Relaxed structures from a DFT study of Al substituting for Mo at the (112)[1-10] symmetric tilt grain boundary in C11b MoSi2

They can include metastable forms and reference structures, such as a clean host or a free molecule. Learned potentials proposed many of the starting structures, and made any amorphous part.

A periodic cell (AlMo26Si54), relaxed in r2SCAN:
81
Lattice="9.6053 0 0 0 9.6053 0 4.8027 4.8027 11.7272" pbc="T T T"
Al -0.001 0.003 0.001
Mo 3.203 0.002 0
Mo 6.401 0.002 0.001
Mo 3.21 3.213 0.001
Mo 6.394 3.213 0
Mo 9.605 3.205 0.001
Mo -0.001 6.404 0
Mo 3.21 6.397 0.001
Mo 6.394 6.397 0
Si 4.801 1.617 1.301
Si 1.648 1.652 1.302
Si 7.955 1.652 1.302
Si 1.613 4.805 1.3
Si 4.802 4.805 1.296
Si 7.99 4.806 1.3
Si 1.648 7.959 1.302
Si 4.802 7.993 1.3
Si 7.956 7.96 1.302
Si 3.208 3.211 2.632
Si 6.396 3.212 2.632
Si 9.605 3.214 2.624
Si 3.208 6.4 2.632
Si 6.397 6.4 2.632
Si 9.605 6.397 2.624
Si 3.211 9.608 2.624
Si 6.394 9.608 2.624
Si 9.605 9.608 2.63
Mo 1.603 1.606 3.901
Mo 4.802 1.605 3.914
Mo 8.002 1.606 3.901
Mo 4.802 4.806 3.916
Mo 8.004 4.806 3.914
Mo 11.207 4.806 3.914
Mo 1.603 8.005 3.901
Mo 4.802 8.007 3.914
Mo 8.002 8.005 3.901
Si 3.198 3.202 5.206
Si 6.406 3.202 5.206
Si 9.605 3.204 5.197
Si 3.198 6.41 5.206
Si 6.406 6.41 5.206
Si 9.605 6.406 5.198
Si 3.202 9.608 5.198
Si 6.404 9.608 5.197
Si 9.605 9.608 5.196
Si 4.802 4.806 6.532
Si 8.004 4.805 6.531
Si 11.206 4.805 6.531
Si 4.802 8.007 6.531
Si 8.002 8.004 6.522
Si 11.209 8.004 6.522
Si 4.802 11.209 6.531
Si 8.001 11.212 6.522
Si 11.209 11.211 6.523
Mo 9.605 3.203 7.814
Mo 6.405 6.409 7.828
Mo 9.605 6.407 7.814
Mo 12.804 6.408 7.828
Mo 3.201 9.607 7.814
Mo 6.404 9.607 7.814
Mo 9.605 9.608 7.812
Mo 6.405 12.808 7.827
Mo 12.804 12.807 7.828
Si 4.802 4.806 9.098
Si 8.014 4.805 9.104
Si 11.196 4.805 9.104
Si 4.802 8.016 9.104
Si 8.011 8.013 9.096
Si 11.199 8.014 9.097
Si 4.803 11.199 9.104
Si 8.011 11.202 9.096
Si 11.2 11.202 9.096
Si 9.605 6.419 10.428
Si 6.451 6.453 10.426
Si 12.758 6.454 10.426
Si 6.416 9.607 10.428
Si 9.604 9.608 10.432
Si 12.793 9.608 10.428
Si 6.451 12.761 10.426
Si 9.605 12.796 10.428
Si 12.759 12.762 10.426

A periodic cell (AlMo55Si112), relaxed in r2SCAN with the first 20 atoms held:
168
Lattice="9.056 0 0 4.528 9.0347 0 0 0 28.2001" pbc="T T T"
Mo 1.132 0.516 0
Mo 5.66 0.516 0
Mo 5.66 5.033 0
Mo 10.188 5.033 0
Si 3.396 4.014 1.13
Si 7.924 4.014 1.13
Si 7.924 8.532 1.13
Si 12.452 8.532 1.13
Si 5.66 2.734 1.343
Si 10.188 2.734 1.343
Si 5.66 7.251 1.343
Si 10.188 7.251 1.343
Si 5.66 2.734 26.857
Si 10.188 2.734 26.857
Si 5.66 7.251 26.857
Si 10.188 7.251 26.857
Si 3.396 4.014 27.07
Si 7.924 4.014 27.07
Si 7.924 8.532 27.07
Si 12.452 8.532 27.07
Mo 3.396 1.692 2.195
Mo 7.923 1.692 2.196
Mo 3.396 6.21 2.195
Mo 7.923 6.21 2.196
Si 1.131 0.556 2.74
Si 5.66 0.556 2.741
Si 5.659 5.074 2.74
Si 10.187 5.074 2.74
Si 3.395 3.954 3.55
Si 7.923 3.954 3.55
Si 7.923 8.471 3.55
Si 12.451 8.472 3.55
Mo 5.659 2.818 4.081
Mo 10.187 2.818 4.081
Mo 5.659 7.335 4.082
Mo 10.187 7.335 4.082
Si 3.395 1.697 4.734
Si 7.923 1.698 4.735
Si 3.395 6.216 4.734
Si 7.923 6.215 4.735
Si 1.13 0.548 5.403
Si 5.659 0.548 5.403
Si 5.659 5.066 5.401
Si 10.186 5.066 5.401
Mo 3.394 3.949 6.075
Mo 7.922 3.949 6.076
Mo 7.922 8.467 6.076
Mo 12.45 8.467 6.077
Si 5.659 2.827 6.691
Si 10.185 2.827 6.691
Si 5.658 7.346 6.693
Si 10.186 7.346 6.693
Si 3.394 1.677 7.381
Si 7.922 1.681 7.388
Si 3.394 6.199 7.377
Si 7.922 6.197 7.383
Mo 1.13 0.557 7.997
Mo 5.658 0.557 7.997
Mo 5.657 5.076 7.992
Mo 10.186 5.076 7.992
Si 3.394 3.96 8.669
Si 7.922 3.964 8.679
Si 7.922 8.476 8.676
Si 12.45 8.479 8.68
Si 5.658 2.808 9.334
Si 10.185 2.808 9.334
Si 5.658 7.327 9.342
Si 10.184 7.327 9.342
Mo 3.393 1.683 9.991
Mo 7.921 1.687 9.99
Mo 3.393 6.201 9.979
Mo 7.921 6.213 9.989
Si 1.128 0.547 10.54
Si 5.659 0.547 10.54
Si 5.668 5.068 10.538
Si 10.175 5.068 10.538
Si 3.393 3.942 11.277
Si 7.921 3.96 11.348
Si 7.921 8.462 11.348
Si 12.449 8.469 11.356
Mo 5.674 2.806 11.85
Mo 10.169 2.806 11.85
Mo 5.659 7.326 11.881
Mo 10.183 7.326 11.881
Si 3.393 1.781 12.718
Si 3.393 6.297 12.686
Si 7.921 1.758 12.752
Si 7.921 6.278 12.752
Si 1.134 0.503 12.969
Si 5.652 0.503 12.969
Si 5.7 5.005 12.986
Si 10.142 5.005 12.986
Al 3.391 3.98 14.1
Mo 7.922 3.953 14.1
Mo 7.92 8.504 14.1
Mo 12.448 8.492 14.1
Si 1.134 0.503 15.231
Si 5.652 0.503 15.231
Si 5.7 5.005 15.215
Si 10.142 5.005 15.215
Si 7.921 1.758 15.448
Si 7.921 6.278 15.448
Si 3.393 1.781 15.482
Si 3.393 6.297 15.515
Mo 5.659 7.326 16.319
Mo 10.182 7.326 16.319
Mo 5.674 2.806 16.35
Mo 10.168 2.806 16.35
Si 12.449 8.469 16.844
Si 3.393 3.942 16.923
Si 7.921 3.96 16.852
Si 7.921 8.462 16.853
Si 1.128 0.548 17.66
Si 5.659 0.547 17.66
Si 5.667 5.068 17.662
Si 10.175 5.068 17.662
Mo 3.393 1.683 18.209
Mo 7.921 1.687 18.21
Mo 3.393 6.201 18.221
Mo 7.921 6.213 18.212
Si 5.658 2.809 18.866
Si 10.185 2.809 18.866
Si 5.658 7.327 18.858
Si 10.184 7.327 18.858
Si 3.393 3.96 19.531
Si 7.921 3.964 19.522
Si 7.921 8.476 19.524
Si 12.45 8.479 19.52
Mo 1.13 0.557 20.203
Mo 5.657 0.557 20.203
Mo 5.657 5.077 20.208
Mo 10.186 5.077 20.208
Si 3.394 1.677 20.819
Si 7.922 1.682 20.812
Si 3.394 6.199 20.823
Si 7.922 6.198 20.817
Si 5.658 2.827 21.509
Si 10.185 2.827 21.509
Si 5.658 7.346 21.507
Si 10.186 7.346 21.508
Mo 3.394 3.949 22.125
Mo 7.922 3.949 22.124
Mo 7.922 8.467 22.124
Mo 12.45 8.468 22.123
Si 1.13 0.548 22.797
Si 5.659 0.548 22.797
Si 5.659 5.066 22.799
Si 10.186 5.066 22.799
Si 3.395 1.697 23.466
Si 7.923 1.698 23.465
Si 3.394 6.216 23.466
Si 7.922 6.215 23.465
Mo 5.659 2.818 24.119
Mo 10.187 2.818 24.119
Mo 5.659 7.335 24.118
Mo 10.187 7.335 24.118
Si 7.923 3.954 24.649
Si 7.923 8.471 24.65
Si 12.451 8.472 24.65
Si 3.395 3.954 24.65
Si 1.131 0.556 25.459
Si 5.659 0.556 25.459
Si 5.659 5.074 25.46
Si 10.187 5.074 25.46
Mo 3.395 1.692 26.005
Mo 7.923 1.692 26.004
Mo 3.395 6.21 26.005
Mo 7.923 6.21 26.004

A periodic cell (AlMo55Si112), relaxed in r2SCAN with the first 20 atoms held:
168
Lattice="9.056 0 0 4.528 9.0347 0 0 0 28.2001" pbc="T T T"
Mo 1.132 0.516 0
Mo 5.66 0.516 0
Mo 5.66 5.033 0
Mo 10.188 5.033 0
Si 3.396 4.014 1.13
Si 7.924 4.014 1.13
Si 7.924 8.532 1.13
Si 12.452 8.532 1.13
Si 5.66 2.734 1.343
Si 10.188 2.734 1.343
Si 5.66 7.251 1.343
Si 10.188 7.251 1.343
Si 5.66 2.734 26.857
Si 10.188 2.734 26.857
Si 5.66 7.251 26.857
Si 10.188 7.251 26.857
Si 3.396 4.014 27.07
Si 7.924 4.014 27.07
Si 7.924 8.532 27.07
Si 12.452 8.532 27.07
Mo 3.396 1.693 2.205
Mo 7.924 1.693 2.205
Mo 3.397 6.21 2.203
Mo 7.924 6.21 2.203
Si 1.132 0.56 2.743
Si 5.66 0.559 2.743
Si 5.66 5.078 2.742
Si 10.188 5.078 2.744
Si 3.396 3.959 3.555
Si 7.924 3.959 3.555
Si 7.924 8.475 3.556
Si 12.453 8.475 3.556
Mo 5.66 2.824 4.096
Mo 10.188 2.824 4.097
Mo 5.66 7.343 4.094
Mo 10.188 7.342 4.094
Si 3.396 1.705 4.74
Si 7.924 1.705 4.74
Si 3.394 6.224 4.74
Si 7.926 6.224 4.74
Si 1.132 0.555 5.41
Si 5.66 0.556 5.41
Si 5.66 5.074 5.406
Si 10.188 5.071 5.41
Mo 3.396 3.962 6.09
Mo 7.925 3.962 6.09
Mo 7.931 8.478 6.094
Mo 12.445 8.477 6.094
Si 5.66 2.844 6.699
Si 10.188 2.841 6.715
Si 5.66 7.361 6.697
Si 10.188 7.356 6.702
Si 3.391 1.692 7.386
Si 7.93 1.692 7.386
Si 3.4 6.208 7.389
Si 7.92 6.208 7.39
Mo 1.132 0.57 8.009
Mo 5.66 0.582 8.036
Mo 5.66 5.096 8.008
Mo 10.188 5.08 8.037
Si 3.4 3.972 8.679
Si 7.921 3.972 8.679
Si 7.918 8.488 8.683
Si 12.459 8.488 8.683
Si 5.66 2.837 9.352
Si 10.188 2.801 9.385
Si 10.188 7.343 9.361
Si 5.66 7.355 9.352
Mo 3.384 1.713 10.019
Mo 7.936 1.714 10.02
Mo 3.388 6.212 10.009
Mo 7.932 6.212 10.009
Si 5.66 5.075 10.54
Si 10.188 5.103 10.54
Si 1.132 0.615 10.558
Si 5.66 0.573 10.556
Si 3.383 3.945 11.346
Si 7.937 3.945 11.346
Si 7.919 8.482 11.347
Si 12.456 8.483 11.348
Mo 5.66 2.836 11.885
Mo 5.66 7.329 11.863
Mo 10.188 7.363 11.895
Si 3.462 1.765 12.71
Si 7.856 1.765 12.71
Si 3.402 6.31 12.759
Si 7.918 6.31 12.759
Si 10.188 5.066 12.892
Si 1.133 0.397 12.975
Si 5.659 0.508 12.982
Si 5.659 5.046 12.961
Al 10.187 2.715 13.614
Mo 3.412 4 14.085
Mo 7.906 3.999 14.086
Mo 7.944 8.532 14.098
Mo 12.43 8.533 14.098
Si 1.13 0.504 15.223
Si 5.659 0.498 15.243
Si 5.659 5.032 15.227
Si 10.187 5.066 15.179
Si 3.398 6.312 15.437
Si 7.92 6.312 15.436
Si 3.438 1.767 15.473
Si 7.88 1.767 15.473
Mo 5.659 2.825 16.31
Mo 10.187 2.833 16.25
Mo 5.659 7.346 16.307
Mo 10.187 7.344 16.306
Si 3.402 3.964 16.856
Si 7.916 3.964 16.856
Si 7.922 8.473 16.851
Si 12.452 8.473 16.852
Si 10.187 5.085 17.639
Si 1.131 0.564 17.654
Si 5.659 0.559 17.663
Si 5.659 5.087 17.656
Mo 3.387 1.705 18.184
Mo 7.931 1.705 18.184
Mo 3.392 6.215 18.185
Mo 7.926 6.215 18.185
Si 5.659 7.336 18.846
Si 10.187 7.334 18.847
Si 5.659 2.82 18.851
Si 10.187 2.812 18.864
Si 3.396 3.97 19.514
Si 7.922 3.97 19.514
Si 7.923 8.486 19.516
Si 12.452 8.486 19.516
Mo 1.131 0.567 20.185
Mo 5.659 0.568 20.183
Mo 5.659 5.084 20.186
Mo 10.187 5.082 20.177
Si 3.396 1.685 20.808
Si 7.923 1.685 20.808
Si 3.395 6.202 20.805
Si 7.923 6.202 20.805
Si 5.659 2.835 21.5
Si 10.187 2.835 21.502
Si 5.659 7.352 21.5
Si 10.187 7.351 21.499
Mo 3.395 3.955 22.109
Mo 7.923 3.955 22.109
Mo 7.924 8.472 22.109
Mo 12.451 8.472 22.109
Si 1.131 0.551 22.79
Si 5.66 0.551 22.791
Si 5.66 5.069 22.791
Si 10.187 5.068 22.789
Si 3.396 1.702 23.458
Si 7.923 1.702 23.458
Si 3.395 6.219 23.458
Si 7.924 6.219 23.458
Mo 5.66 2.821 24.107
Mo 10.188 2.821 24.106
Mo 5.66 7.338 24.107
Mo 10.188 7.338 24.107
Si 3.396 3.956 24.644
Si 7.924 3.956 24.644
Si 7.924 8.473 24.644
Si 12.452 8.473 24.644
Si 1.132 0.559 25.455
Si 5.66 0.558 25.456
Si 5.66 5.076 25.455
Si 10.188 5.076 25.455
Mo 3.396 1.692 25.996
Mo 7.924 1.692 25.996
Mo 3.396 6.209 25.997
Mo 7.924 6.209 25.997

A slab (AlMo55Si112), relaxed in r2SCAN with the first 20 atoms held:
168
Lattice="9.056 0 0 4.528 9.0347 0 0 0 40.27" pbc="T T F"
Si 5.659 2.78 17.809
Si 10.187 2.78 17.809
Si 5.659 7.297 17.809
Si 10.187 7.297 17.809
Si 3.395 4.061 18.023
Si 7.923 4.061 18.023
Si 7.923 8.578 18.023
Si 12.451 8.578 18.023
Mo 1.131 0.563 19.155
Mo 5.659 0.563 19.155
Mo 5.659 5.081 19.155
Mo 10.187 5.081 19.155
Si 3.395 4.065 20.284
Si 7.923 4.065 20.284
Si 7.923 8.582 20.284
Si 12.451 8.582 20.284
Si 5.659 2.782 20.499
Si 10.187 2.782 20.499
Si 5.659 7.3 20.499
Si 10.187 7.3 20.499
Si 3.395 2.139 6.498
Si 7.923 2.139 6.498
Si 3.395 6.656 6.498
Si 7.923 6.656 6.498
Mo 5.659 2.81 7.292
Mo 10.187 2.809 7.292
Mo 5.659 7.327 7.292
Mo 10.187 7.327 7.292
Si 3.395 3.994 7.931
Si 7.923 3.994 7.931
Si 7.923 8.511 7.931
Si 12.451 8.511 7.931
Si 1.131 0.598 8.425
Si 5.659 0.598 8.425
Si 5.659 5.115 8.425
Si 10.187 5.115 8.425
Mo 3.395 1.732 9.191
Mo 7.923 1.732 9.191
Mo 3.395 6.25 9.191
Mo 7.923 6.25 9.191
Si 5.659 2.846 9.805
Si 10.187 2.846 9.805
Si 5.659 7.364 9.805
Si 10.187 7.364 9.805
Si 3.395 3.994 10.47
Si 7.923 3.994 10.47
Si 7.923 8.511 10.47
Si 12.451 8.511 10.47
Mo 1.131 0.601 11.131
Mo 5.659 0.601 11.131
Mo 5.659 5.119 11.131
Mo 10.187 5.119 11.131
Si 3.395 1.725 11.763
Si 7.923 1.725 11.763
Si 3.395 6.243 11.763
Si 7.923 6.243 11.763
Si 5.659 2.868 12.448
Si 10.187 2.868 12.448
Si 5.659 7.386 12.448
Si 10.187 7.386 12.448
Mo 3.395 3.997 13.074
Mo 7.923 3.997 13.074
Mo 7.923 8.514 13.074
Mo 12.451 8.514 13.074
Si 1.131 0.598 13.729
Si 5.659 0.598 13.729
Si 5.659 5.115 13.729
Si 10.187 5.115 13.729
Si 3.395 1.743 14.412
Si 7.923 1.743 14.412
Si 3.395 6.261 14.412
Si 7.923 6.261 14.412
Mo 5.659 2.867 15.065
Mo 10.187 2.867 15.065
Mo 5.659 7.384 15.065
Mo 10.187 7.384 15.065
Si 3.395 4.002 15.598
Si 7.923 4.002 15.598
Si 7.923 8.519 15.598
Si 12.451 8.519 15.598
Si 1.131 0.605 16.401
Si 5.659 0.605 16.401
Si 5.659 5.122 16.401
Si 10.187 5.122 16.401
Mo 3.395 1.738 16.956
Mo 7.923 1.738 16.956
Mo 3.395 6.256 16.956
Mo 7.923 6.256 16.956
Mo 3.395 1.742 21.356
Mo 7.923 1.742 21.357
Mo 3.395 6.259 21.357
Mo 7.923 6.259 21.357
Si 1.131 0.607 21.902
Si 5.659 0.607 21.902
Si 5.659 5.125 21.902
Si 10.187 5.125 21.902
Si 3.395 4.006 22.708
Si 7.923 4.005 22.71
Si 7.923 8.522 22.709
Si 12.451 8.522 22.71
Mo 5.659 2.871 23.249
Mo 10.187 2.871 23.249
Mo 5.659 7.388 23.247
Mo 10.186 7.388 23.247
Si 7.923 1.75 23.897
Si 3.395 1.75 23.893
Si 3.395 6.269 23.897
Si 7.923 6.267 23.896
Si 1.129 0.602 24.574
Si 5.659 0.602 24.574
Si 5.659 5.121 24.573
Si 10.186 5.121 24.573
Mo 3.394 4.006 25.24
Mo 7.922 4.004 25.245
Mo 7.922 8.521 25.241
Mo 12.45 8.522 25.242
Si 5.659 2.882 25.859
Si 10.185 2.882 25.859
Si 5.657 7.403 25.861
Si 10.188 7.402 25.86
Si 3.394 1.729 26.53
Si 7.922 1.734 26.55
Si 3.394 6.255 26.544
Si 7.922 6.25 26.541
Mo 1.125 0.617 27.182
Mo 5.664 0.617 27.182
Mo 5.659 5.134 27.18
Mo 10.186 5.134 27.18
Si 3.394 4.015 27.817
Si 7.922 4.011 27.836
Si 7.922 8.524 27.829
Si 12.45 8.534 27.842
Si 5.654 2.863 28.504
Si 10.19 2.863 28.504
Si 5.658 7.381 28.501
Si 10.187 7.381 28.501
Mo 3.394 1.733 29.119
Mo 7.922 6.253 29.139
Mo 7.922 1.758 29.175
Mo 3.394 6.262 29.15
Si 1.129 0.619 29.807
Si 5.66 0.619 29.807
Si 5.657 5.139 29.803
Si 10.188 5.139 29.803
Si 3.394 3.978 30.376
Si 7.922 3.99 30.479
Si 7.922 8.473 30.45
Si 12.45 8.53 30.478
Mo 5.598 2.879 31.099
Mo 10.247 2.879 31.099
Mo 5.644 7.383 31.082
Mo 10.2 7.382 31.081
Si 3.395 1.636 31.659
Si 3.394 6.336 31.829
Si 7.922 6.281 31.832
Si 7.922 1.754 31.856
Si 1.147 0.65 32.414
Si 5.641 0.649 32.413
Si 5.758 5.174 32.379
Si 10.086 5.174 32.379
Al 3.394 4.024 33.003
Mo 7.922 3.964 32.964
Mo 7.922 8.466 32.968
Mo 12.45 8.523 32.982
Si 5.642 3.289 33.826
Si 10.202 3.288 33.825
Si 5.646 7.759 33.767
Si 10.198 7.758 33.766
